Relaxed crystal structures

Ca4Ni4CrO3(PO4)(P2O7)3 (P1), relaxed in r2SCAN+U:
{"group": "P1", "cell": {"a": 8.517, "b": 9.757, "c": 6.667, "alpha": 72.58, "beta": 105.98, "gamma": 90.85}, "sites": [["Ca", "1a", 0.9508, 0.185, 0.3149], ["Ca", "1a", 0.4333, 0.689, 0.2984], ["Ca", "1a", 0.0202, 0.8082, 0.6446], ["Ca", "1a", 0.5211, 0.308, 0.6583], ["Ni", "1a", 0.9586, 0.3739, 0.6957], ["Ni", "1a", 0.4573, 0.8705, 0.6959], ["Ni", "1a", 0.0039, 0.6162, 0.2492], ["Ni", "1a", 0.5057, 0.1101, 0.2581], ["Cr", "1a", 0.6801, 0.4269, 0.2211], ["P", "1a", 0.1828, 0.9317, 0.2242], ["P", "1a", 0.2753, 0.5608, 0.7247], ["P", "1a", 0.7736, 0.0601, 0.7244], ["P", "1a", 0.7373, 0.6156, 0.794], ["P", "1a", 0.2399, 0.1087, 0.811], ["P", "1a", 0.2258, 0.3808, 0.1417], ["P", "1a", 0.7231, 0.8745, 0.143], ["O", "1a", 0.7931, 0.2109, 0.7484], ["O", "1a", 0.2966, 0.7096, 0.7549], ["O", "1a", 0.1606, 0.7839, 0.1912], ["O", "1a", 0.668, 0.2629, 0.1939], ["O", "1a", 0.5664, 0.4754, 0.3517], ["O", "1a", 0.0688, 0.9722, 0.3359], ["O", "1a", 0.3876, 0.5219, 0.6091], ["O", "1a", 0.8907, 0.0204, 0.6156], ["O", "1a", 0.6356, 0.5568, -0.0356], ["O", "1a", 0.1446, 0.0519, -0.0056], ["O", "1a", 0.3205, 0.4398, 0.9564], ["O", "1a", 0.8147, 0.9435, 0.9577], ["O", "1a", 0.7679, 0.49, 0.7166], ["O", "1a", 0.2639, 0.9841, 0.7295], ["O", "1a", 0.1991, 0.5076, 0.2175], ["O", "1a", 0.6939, -0.0083, 0.2354], ["O", "1a", 0.883, 0.4347, 0.3495], ["O", "1a", 0.3665, 0.9344, 0.3421], ["O", "1a", 0.0919, 0.5557, 0.6128], ["O", "1a", 0.5904, 0.053, 0.6093], ["O", "1a", 0.1248, 0.2337, 0.6408], ["O", "1a", 0.622, 0.7398, 0.6188], ["O", "1a", 0.8447, 0.7522, 0.3076], ["O", "1a", 0.3446, 0.2588, 0.3135], ["O", "1a", 0.0655, 0.3254, 0.0343], ["O", "1a", 0.564, 0.8199, 0.03], ["O", "1a", 0.8968, 0.6692, 0.9091], ["O", "1a", 0.4013, 0.1609, 0.9219]]}

Ca4Ni3V(P2O7)4 (P1), relaxed in r2SCAN+U:
{"group": "P1", "cell": {"a": 8.56, "b": 9.723, "c": 6.583, "alpha": 72.63, "beta": 105.97, "gamma": 90.96}, "sites": [["Ca", "1a", 0.9508, 0.185, 0.3149], ["Ca", "1a", 0.4522, 0.6858, 0.314], ["Ca", "1a", 0.0533, 0.8173, 0.6874], ["Ca", "1a", 0.5519, 0.3178, 0.6879], ["V", "1a", 0.979, 0.378, 0.721], ["Ni", "1a", 0.4795, 0.8776, 0.7242], ["Ni", "1a", 0.0268, 0.6268, 0.277], ["Ni", "1a", 0.5268, 0.1246, 0.28], ["P", "1a", 0.7069, 0.4391, 0.2468], ["P", "1a", 0.2078, 0.9387, 0.2488], ["P", "1a", 0.2993, 0.5665, 0.7542], ["P", "1a", 0.7962, 0.063, 0.7546], ["P", "1a", 0.7569, 0.6207, 0.8301], ["P", "1a", 0.2617, 0.1165, 0.8296], ["P", "1a", 0.248, 0.3843, 0.177], ["P", "1a", 0.7459, 0.8838, 0.1747], ["O", "1a", 0.8185, 0.2092, 0.797], ["O", "1a", 0.3241, 0.712, 0.7981], ["O", "1a", 0.1837, 0.7916, 0.2095], ["O", "1a", 0.6823, 0.2921, 0.2074], ["O", "1a", 0.5956, 0.4753, 0.3664], ["O", "1a", 0.0936, 0.9757, 0.364], ["O", "1a", 0.4137, 0.5293, 0.6397], ["O", "1a", 0.9117, 0.0279, 0.6397], ["O", "1a", 0.6639, 0.5637, 0.0186], ["O", "1a", 0.1676, 0.0612, 0.0179], ["O", "1a", 0.336, 0.4414, 0.982], ["O", "1a", 0.8375, 0.9401, 0.9843], ["O", "1a", 0.7816, 0.4914, 0.7574], ["O", "1a", 0.2874, 0.9867, 0.7582], ["O", "1a", 0.2226, 0.5143, 0.2487], ["O", "1a", 0.7207, 0.0129, 0.2486], ["O", "1a", 0.8905, 0.4424, 0.359], ["O", "1a", 0.3904, 0.9414, 0.3668], ["O", "1a", 0.1171, 0.5671, 0.6316], ["O", "1a", 0.6141, 0.0601, 0.635], ["O", "1a", 0.1452, 0.2378, 0.6539], ["O", "1a", 0.6399, 0.743, 0.6572], ["O", "1a", 0.8646, 0.7622, 0.3468], ["O", "1a", 0.369, 0.264, 0.3476], ["O", "1a", 0.0875, 0.3285, 0.0735], ["O", "1a", 0.5853, 0.8304, 0.0651], ["O", "1a", 0.9185, 0.6736, 0.9391], ["O", "1a", 0.4215, 0.1708, 0.9406]]}

Ca4Ni3Sc(P2O7)4 (P1), relaxed in r2SCAN+U:
{"group": "P1", "cell": {"a": 8.497, "b": 9.932, "c": 6.456, "alpha": 71.38, "beta": 101.2, "gamma": 88.86}, "sites": [["Ca", "1a", 0.9508, 0.185, 0.3149], ["Ca", "1a", 0.4554, 0.6806, 0.3088], ["Ca", "1a", 0.0915, 0.8693, 0.8384], ["Ca", "1a", 0.5828, 0.3669, 0.8214], ["Sc", "1a", 0.9982, 0.4256, 0.7569], ["Ni", "1a", 0.4997, 0.9153, 0.7938], ["Ni", "1a", 0.0464, 0.6505, 0.3662], ["Ni", "1a", 0.5403, 0.145, 0.35], ["P", "1a", 0.7189, 0.4344, 0.3192], ["P", "1a", 0.2395, 0.9564, 0.3325], ["P", "1a", 0.3177, 0.6079, 0.8163], ["P", "1a", 0.8113, 0.1045, 0.8153], ["P", "1a", 0.7842, 0.6542, 0.9129], ["P", "1a", 0.2856, 0.1524, 0.9113], ["P", "1a", 0.256, 0.405, 0.2315], ["P", "1a", 0.756, 0.9033, 0.2391], ["O", "1a", 0.8375, 0.2379, 0.8882], ["O", "1a", 0.3412, 0.739, 0.8914], ["O", "1a", 0.23, 0.8317, 0.2438], ["O", "1a", 0.6817, 0.3147, 0.22], ["O", "1a", 0.6038, 0.4579, 0.4562], ["O", "1a", 0.1131, 0.967, 0.4618], ["O", "1a", 0.4346, 0.5882, 0.6799], ["O", "1a", 0.9331, 0.0845, 0.6849], ["O", "1a", 0.6911, 0.5815, 0.1171], ["O", "1a", 0.1897, 0.0962, 0.1131], ["O", "1a", 0.3596, 0.47, 1.0347], ["O", "1a", 0.8544, 0.9686, 1.0365], ["O", "1a", 0.8011, 0.5336, 0.8145], ["O", "1a", 0.3009, 1.031, 0.8209], ["O", "1a", 0.2373, 0.5257, 0.3221], ["O", "1a", 0.7365, 0.0283, 0.3226], ["O", "1a", 0.8938, 0.4035, 0.4448], ["O", "1a", 0.4115, 0.9668, 0.4521], ["O", "1a", 0.1398, 0.605, 0.709], ["O", "1a", 0.6352, 0.1049, 0.7007], ["O", "1a", 0.1803, 0.2841, 0.754], ["O", "1a", 0.6728, 0.7814, 0.7625], ["O", "1a", 0.8613, 0.7749, 0.3974], ["O", "1a", 0.3579, 0.2723, 0.3845], ["O", "1a", 0.0946, 0.3726, 0.1087], ["O", "1a", 0.594, 0.8675, 0.1264], ["O", "1a", 0.9465, 0.6882, 1.02], ["O", "1a", 0.4483, 0.1886, 1.0158]]}

Ca4Ni3Cr(P2O7)4 (P1), relaxed in r2SCAN+U:
{"group": "P1", "cell": {"a": 8.45, "b": 9.896, "c": 6.457, "alpha": 72.29, "beta": 102.11, "gamma": 89.24}, "sites": [["Ca", "1a", 0.9508, 0.185, 0.3149], ["Ca", "1a", 0.4554, 0.6881, 0.3163], ["Ca", "1a", 0.0849, 0.8684, 0.8183], ["Ca", "1a", 0.5817, 0.3732, 0.8269], ["Cr", "1a", 0.9979, 0.4098, 0.7865], ["Ni", "1a", 0.4974, 0.9094, 0.7896], ["Ni", "1a", 0.0459, 0.6507, 0.3504], ["Ni", "1a", 0.5429, 0.1426, 0.3506], ["P", "1a", 0.7312, 0.4524, 0.3292], ["P", "1a", 0.2299, 0.9526, 0.3244], ["P", "1a", 0.3142, 0.6149, 0.8106], ["P", "1a", 0.8024, 0.0987, 0.8142], ["P", "1a", 0.7847, 0.6514, 0.9109], ["P", "1a", 0.2841, 0.1513, 0.9077], ["P", "1a", 0.2581, 0.4064, 0.2284], ["P", "1a", 0.7563, 0.902, 0.2324], ["O", "1a", 0.8154, 0.2263, 0.9009], ["O", "1a", 0.3457, 0.7405, 0.9026], ["O", "1a", 0.2049, 0.8214, 0.245], ["O", "1a", 0.7064, 0.32, 0.2531], ["O", "1a", 0.6108, 0.4714, 0.461], ["O", "1a", 0.1081, 0.9712, 0.4545], ["O", "1a", 0.4357, 0.5928, 0.6824], ["O", "1a", 0.9283, 0.0882, 0.6849], ["O", "1a", 0.687, 0.5878, 0.1098], ["O", "1a", 0.1864, 0.0896, 0.1067], ["O", "1a", 0.3492, 0.4726, 1.0219], ["O", "1a", 0.8512, 0.961, 1.03], ["O", "1a", 0.8033, 0.5268, 0.8236], ["O", "1a", 0.3005, 1.0289, 0.8169], ["O", "1a", 0.2398, 0.5287, 0.32], ["O", "1a", 0.7397, 0.0258, 0.3213], ["O", "1a", 0.9094, 0.4573, 0.4418], ["O", "1a", 0.4074, 0.955, 0.4408], ["O", "1a", 0.1377, 0.6287, 0.6857], ["O", "1a", 0.6278, 0.0902, 0.6926], ["O", "1a", 0.1778, 0.2813, 0.7524], ["O", "1a", 0.6778, 0.7796, 0.7548], ["O", "1a", 0.8633, 0.7733, 0.3882], ["O", "1a", 0.3682, 0.2789, 0.3805], ["O", "1a", 0.0934, 0.3665, 0.1213], ["O", "1a", 0.5908, 0.8667, 0.1226], ["O", "1a", 0.9497, 0.6876, 1.0214], ["O", "1a", 0.4484, 0.1886, 1.0185]]}

Ca4Ni4MoO3(PO4)(P2O7)3 (P1), relaxed in r2SCAN+U:
{"group": "P1", "cell": {"a": 8.466, "b": 9.961, "c": 6.821, "alpha": 70.06, "beta": 103.53, "gamma": 89}, "sites": [["Ca", "1a", 0.9508, 0.185, 0.3149], ["Ca", "1a", 0.3715, 0.7041, 0.2516], ["Ca", "1a", -0.1372, 0.8129, 0.5093], ["Ca", "1a", 0.4794, 0.3514, 0.7133], ["Ni", "1a", 0.891, 0.3961, 0.6337], ["Ni", "1a", 0.362, 0.8799, 0.6221], ["Ni", "1a", -0.072, 0.618, 0.1719], ["Ni", "1a", 0.4257, 0.104, 0.1949], ["Mo", "1a", 0.6043, 0.3977, 0.2265], ["P", "1a", 0.1015, 0.9309, 0.1584], ["P", "1a", 0.1798, 0.5905, 0.6532], ["P", "1a", 0.6731, 0.0748, 0.6242], ["P", "1a", 0.6558, 0.614, 0.7583], ["P", "1a", 0.174, 0.1247, 0.7521], ["P", "1a", 0.1405, 0.3868, 0.0658], ["P", "1a", 0.6291, 0.883, 0.0539], ["O", "1a", 0.6684, 0.2382, 0.582], ["O", "1a", 0.1887, 0.7348, 0.6816], ["O", "1a", 0.0887, 0.7853, 0.1342], ["O", "1a", 0.5986, 0.2473, 0.1303], ["O", "1a", 0.463, 0.4744, 0.3171], ["O", "1a", -0.0232, 0.9738, 0.2571], ["O", "1a", 0.299, 0.5552, 0.5416], ["O", "1a", 0.8145, 0.0275, 0.5557], ["O", "1a", 0.5605, 0.5395, 0.9293], ["O", "1a", 0.0754, 0.0521, 0.9287], ["O", "1a", 0.2325, 0.4585, 0.879], ["O", "1a", 0.7054, 0.9961, 0.8776], ["O", "1a", 0.6911, 0.5002, 0.6635], ["O", "1a", 0.1854, 1.0293, 0.6238], ["O", "1a", 0.1153, 0.4971, 0.1641], ["O", "1a", 0.6002, 0.9555, 0.2058], ["O", "1a", 0.8191, 0.4374, 0.3073], ["O", "1a", 0.2797, 0.9331, 0.2812], ["O", "1a", 0.0012, 0.5806, 0.545], ["O", "1a", 0.5062, 0.0411, 0.523], ["O", "1a", 0.0615, 0.2605, 0.6059], ["O", "1a", 0.542, 0.7407, 0.5811], ["O", "1a", 0.7573, 0.7559, 0.19], ["O", "1a", 0.2529, 0.253, 0.2172], ["O", "1a", -0.0217, 0.3415, -0.0378], ["O", "1a", 0.4735, 0.837, -0.0588], ["O", "1a", 0.8134, 0.669, 0.8502], ["O", "1a", 0.338, 0.1571, 0.8673]]}

Ca3Ni2V(P2O7)3 (P-1), relaxed in r2SCAN+U:
{"group": "P-1", "cell": {"a": 6.43, "b": 6.539, "c": 19.749, "alpha": 66.2, "beta": 87.6, "gamma": 82.79}, "sites": [["Ca", "2i", 0.133, 0.2321, 0.1043], ["Ca", "2i", 0.1304, 0.2369, 0.4378], ["Ca", "2i", 0.1343, 0.2358, 0.7706], ["V", "2i", 0.3512, 0.3977, 0.2404], ["Ni", "2i", 0.3523, 0.4012, 0.5736], ["Ni", "2i", 0.3519, 0.4002, 0.9082], ["P", "2i", 0.1411, 0.731, 0.0815], ["P", "2i", 0.1421, 0.7337, 0.4161], ["P", "2i", 0.1434, 0.7336, 0.7486], ["P", "2i", 0.3729, 0.8576, 0.2767], ["P", "2i", 0.3738, 0.863, 0.6076], ["P", "2i", 0.3733, 0.8627, 0.9422], ["O", "2i", 0.0243, 0.3866, 0.2676], ["O", "2i", 0.0292, 0.3887, 0.5972], ["O", "2i", 0.0302, 0.3918, 0.9315], ["O", "2i", 0.0662, 0.8783, 0.1215], ["O", "2i", 0.0649, 0.8853, 0.4541], ["O", "2i", 0.0626, 0.884, 0.7868], ["O", "2i", 0.2214, 0.8973, 0.0049], ["O", "2i", 0.2261, 0.8973, 0.3396], ["O", "2i", 0.2328, 0.896, 0.6731], ["O", "2i", 0.2648, 0.704, 0.2535], ["O", "2i", 0.2676, 0.707, 0.5846], ["O", "2i", 0.2713, 0.7075, 0.9176], ["O", "2i", 0.3276, 0.5512, 0.1191], ["O", "2i", 0.3273, 0.5539, 0.4556], ["O", "2i", 0.3233, 0.5507, 0.7904], ["O", "2i", 0.3793, 0.0942, 0.2177], ["O", "2i", 0.3729, 0.1041, 0.5505], ["O", "2i", 0.3763, 0.103, 0.885], ["O", "2i", 0.4126, 0.2431, 0.021], ["O", "2i", 0.4101, 0.2425, 0.3582], ["O", "2i", 0.4131, 0.2507, 0.6868]]}

Ca4Ni4MnO3(PO4)(P2O7)3 (P1), relaxed in r2SCAN+U:
{"group": "P1", "cell": {"a": 8.56, "b": 9.736, "c": 6.567, "alpha": 72.75, "beta": 105.86, "gamma": 91.1}, "sites": [["Ca", "1a", 0.9508, 0.185, 0.3149], ["Ca", "1a", 0.4485, 0.6778, 0.3062], ["Ca", "1a", 0.0597, 0.8203, 0.6911], ["Ca", "1a", 0.5568, 0.3124, 0.7043], ["Ni", "1a", 0.9859, 0.3719, 0.7287], ["Ni", "1a", 0.48, 0.8786, 0.7265], ["Ni", "1a", 0.0296, 0.622, 0.2916], ["Ni", "1a", 0.5282, 0.1243, 0.2873], ["P", "1a", 0.7096, 0.4353, 0.2613], ["P", "1a", 0.2098, 0.9374, 0.257], ["P", "1a", 0.3023, 0.5637, 0.761], ["P", "1a", 0.8002, 0.0617, 0.761], ["Mn", "1a", 0.764, 0.6219, 0.829], ["P", "1a", 0.2607, 0.1157, 0.836], ["P", "1a", 0.2496, 0.3814, 0.1806], ["P", "1a", 0.7468, 0.8824, 0.1797], ["O", "1a", 0.8275, 0.2065, 0.8066], ["O", "1a", 0.3249, 0.7105, 0.8025], ["O", "1a", 0.1885, 0.7877, 0.227], ["O", "1a", 0.6853, 0.2883, 0.2197], ["O", "1a", 0.599, 0.467, 0.3869], ["O", "1a", 0.0936, 0.9761, 0.3684], ["O", "1a", 0.4174, 0.5282, 0.6455], ["O", "1a", 0.9124, 0.0258, 0.6418], ["O", "1a", 0.6631, 0.5602, 0.0392], ["O", "1a", 0.1663, 0.0557, 0.0224], ["O", "1a", 0.3427, 0.4412, 0.9916], ["O", "1a", 0.8395, 0.9367, 0.9889], ["O", "1a", 0.7919, 0.4735, 0.768], ["O", "1a", 0.2879, 0.9879, 0.7604], ["O", "1a", 0.223, 0.5093, 0.2567], ["O", "1a", 0.7215, 0.013, 0.2498], ["O", "1a", 0.894, 0.437, 0.3767], ["O", "1a", 0.3909, 0.9455, 0.3721], ["O", "1a", 0.1196, 0.5592, 0.6437], ["O", "1a", 0.6168, 0.0619, 0.6435], ["O", "1a", 0.1435, 0.237, 0.6629], ["O", "1a", 0.6337, 0.7547, 0.643], ["O", "1a", 0.8646, 0.7613, 0.3542], ["O", "1a", 0.3671, 0.2603, 0.3526], ["O", "1a", 0.09, 0.3274, 0.0683], ["O", "1a", 0.5859, 0.8295, 0.0689], ["O", "1a", 0.94, 0.6748, 0.9584], ["O", "1a", 0.4197, 0.1701, 0.9484]]}

Ca4Ni3V(P2O7)4 (P1), relaxed in r2SCAN+U:
{"group": "P1", "cell": {"a": 8.424, "b": 9.852, "c": 6.518, "alpha": 71.78, "beta": 102.14, "gamma": 90.31}, "sites": [["Ca", "1a", 0.9508, 0.185, 0.3149], ["Ca", "1a", 0.4535, 0.6849, 0.3138], ["Ca", "1a", 0.0848, 0.8711, 0.8183], ["Ca", "1a", 0.5822, 0.3715, 0.8184], ["V", "1a", 0.9937, 0.4103, 0.7823], ["Ni", "1a", 0.4956, 0.9103, 0.786], ["Ni", "1a", 0.0428, 0.6463, 0.3453], ["Ni", "1a", 0.5432, 0.1441, 0.3488], ["P", "1a", 0.7281, 0.4523, 0.3209], ["P", "1a", 0.2302, 0.9514, 0.3257], ["P", "1a", 0.3089, 0.6059, 0.8073], ["P", "1a", 0.8066, 0.1034, 0.8084], ["P", "1a", 0.7797, 0.6546, 0.9066], ["P", "1a", 0.2868, 0.1495, 0.9077], ["P", "1a", 0.2576, 0.4029, 0.2293], ["P", "1a", 0.7554, 0.9028, 0.2277], ["O", "1a", 0.8289, 0.2366, 0.8838], ["O", "1a", 0.3331, 0.7383, 0.8844], ["O", "1a", 0.2056, 0.8174, 0.2522], ["O", "1a", 0.7026, 0.3189, 0.2463], ["O", "1a", 0.6099, 0.4689, 0.4558], ["O", "1a", 0.1078, 0.9702, 0.4538], ["O", "1a", 0.431, 0.5887, 0.6783], ["O", "1a", 0.9298, 0.0878, 0.6796], ["O", "1a", 0.6812, 0.5895, 0.1045], ["O", "1a", 0.1873, 0.0862, 0.1052], ["O", "1a", 0.3512, 0.4688, 0.025], ["O", "1a", 0.852, 0.9682, 0.0275], ["O", "1a", 0.7951, 0.5313, 0.8182], ["O", "1a", 0.3025, 0.0256, 0.8198], ["O", "1a", 0.2397, 0.5272, 0.316], ["O", "1a", 0.7388, 0.0254, 0.3182], ["O", "1a", 0.9072, 0.4578, 0.428], ["O", "1a", 0.4077, 0.9568, 0.4406], ["O", "1a", 0.1315, 0.6025, 0.6902], ["O", "1a", 0.6296, 0.0972, 0.6928], ["O", "1a", 0.1837, 0.279, 0.7516], ["O", "1a", 0.6756, 0.7846, 0.7527], ["O", "1a", 0.8619, 0.7736, 0.3802], ["O", "1a", 0.3668, 0.2756, 0.3815], ["O", "1a", 0.0922, 0.3633, 0.1243], ["O", "1a", 0.5897, 0.8663, 0.1171], ["O", "1a", 0.9464, 0.6905, 0.0165], ["O", "1a", 0.4522, 0.1858, 0.0198]]}
